Relaxed surfaces of SiCs2I6 (Fm-3m)

Miller indices refer to the conventional cell with roughly a = 11.5 Å. A slab's termination, or an adsorbate's site, needn't be the most stable one. Unless it was free, the lattice is the bulk crystal's, which may come from another functional.

A (111) slab (4 Cs, 12 I and 2 Si atoms), relaxed in r2SCAN:
18
Lattice="8.1962 0 0 -4.0981 7.0981 0 0 0 26.4183" pbc="T T F"
I 0 2.208 8.3
I -2.186 5.994 8.3
I 2.186 5.994 8.3
Cs 4.098 2.366 8.407
Si 0 0 9.822
I 1.898 1.096 11.42
I 6.298 1.096 11.42
I 4.098 4.906 11.42
Cs 0 4.732 11.525
Cs 0 0 14.893
I -1.898 3.636 14.998
I 1.898 3.636 14.998
I 0 6.924 14.998
Si 0 4.732 16.596
Cs 4.098 2.366 18.011
I 0 2.524 18.118
I -1.912 5.836 18.118
I 1.912 5.836 18.118

A (331) slab (8 Cs, 24 I and 4 Si atoms), relaxed in r2SCAN:
36
Lattice="8.1962 0 0 4.0981 17.8632 0 0 0 28.0677" pbc="T T F"
I 1.917 1.547 8.188
I 6.279 1.547 8.188
I 8.196 4.591 9.461
Cs 4.098 4.641 9.577
Si 8.196 1.945 9.972
I 4.098 17.184 10.633
Cs 8.196 17.227 10.736
I 2.181 8.009 10.951
I 6.015 8.009 10.951
I 1.891 2.376 11.922
I 6.305 2.376 11.922
I 4.098 11.08 12.137
Cs 8.196 11.123 12.263
Si 4.098 8.46 12.762
Cs 8.196 5.613 13.431
I 4.098 5.848 13.409
I 6.303 14.6 13.395
I 10.089 14.6 13.395
Cs 8.196 0.028 14.637
I 2.205 8.904 14.673
I 5.991 8.904 14.673
I 8.196 17.657 14.659
Si 8.196 15.045 15.305
Cs 4.098 12.381 15.805
I 8.196 12.425 15.93
I 1.891 3.265 16.146
I 6.305 3.265 16.146
I 6.28 15.495 17.117
I 10.113 15.495 17.117
Cs 4.098 6.277 17.331
I 8.196 6.32 17.435
Si 8.196 3.696 18.095
Cs 4.098 1 18.491
I 8.196 1.05 18.607
I 1.917 4.094 19.88
I 6.279 4.094 19.88

A (110) slab (6 Cs, 18 I and 3 Si atoms), relaxed in r2SCAN:
27
Lattice="8.1962 0 0 0 11.5912 0 0 0 28.388" pbc="T T F"
I 1.917 0 8.217
I 6.28 0 8.217
Si 0 0 10.046
I 0 2.7 10.12
I 0 8.891 10.12
Cs 4.098 2.696 10.245
Cs 4.098 8.895 10.245
I 1.889 0 12.043
I 6.307 0 12.043
I 2.195 5.796 12.281
I 6.001 5.796 12.281
Cs 0 2.878 14.194
I 4.098 3.104 14.194
Si 4.098 5.796 14.194
I 4.098 8.487 14.194
Cs 0 8.713 14.194
I 2.195 5.796 16.107
I 6.001 5.796 16.107
I 1.889 0 16.345
I 6.307 0 16.345
Cs 4.098 2.696 18.143
Cs 4.098 8.895 18.143
Si 0 0 18.342
I 0 2.7 18.268
I 0 8.891 18.268
I 1.917 0 20.171
I 6.28 0 20.171

A (211) slab (10 Cs, 30 I and 5 Si atoms), relaxed in r2SCAN with the first 18 atoms held:
45
Lattice="8.1962 0 0 0 20.0765 0 0 0 29.3106" pbc="T T F"
I 2.192 1.556 12.757
I 6.004 1.556 12.757
I 1.906 11.828 12.922
I 6.29 11.828 12.922
I 4.098 18.52 13.857
Cs 0 8.365 14.022
Si 0 13.384 14.022
Cs 0 18.403 14.022
I 4.098 8.248 14.188
I 1.906 14.941 15.123
I 6.29 14.941 15.123
I 2.192 5.136 15.288
I 6.004 5.136 15.288
I 0 11.828 16.223
Cs 4.098 1.673 16.388
Si 4.098 6.692 16.388
Cs 4.098 11.711 16.388
I 0 1.556 16.554
I 1.824 5.089 8.25
I 6.372 5.089 8.25
I 4.098 1.559 9.45
Cs 0 1.636 9.455
Si 0 6.357 9.664
I 1.823 8.125 10.277
I 6.373 8.125 10.277
I 2.189 18.507 10.558
I 6.007 18.507 10.558
Cs 4.098 5.025 11.624
Si 4.098 20.05 11.622
I 0 4.954 11.758
I 0 14.958 11.82
Cs 4.098 15.069 11.834
I 2.186 8.228 17.487
I 6.01 8.228 17.487
I 1.886 18.495 17.578
I 6.31 18.495 17.578
Cs 0 4.935 18.573
I 4.098 5.099 18.579
Cs 0 15.09 18.567
Si 0 20.034 18.741
I 4.098 14.731 19.076
I 1.906 1.456 19.872
I 6.29 1.456 19.872
Cs 4.098 18.163 20.687
I 0 18.364 20.916
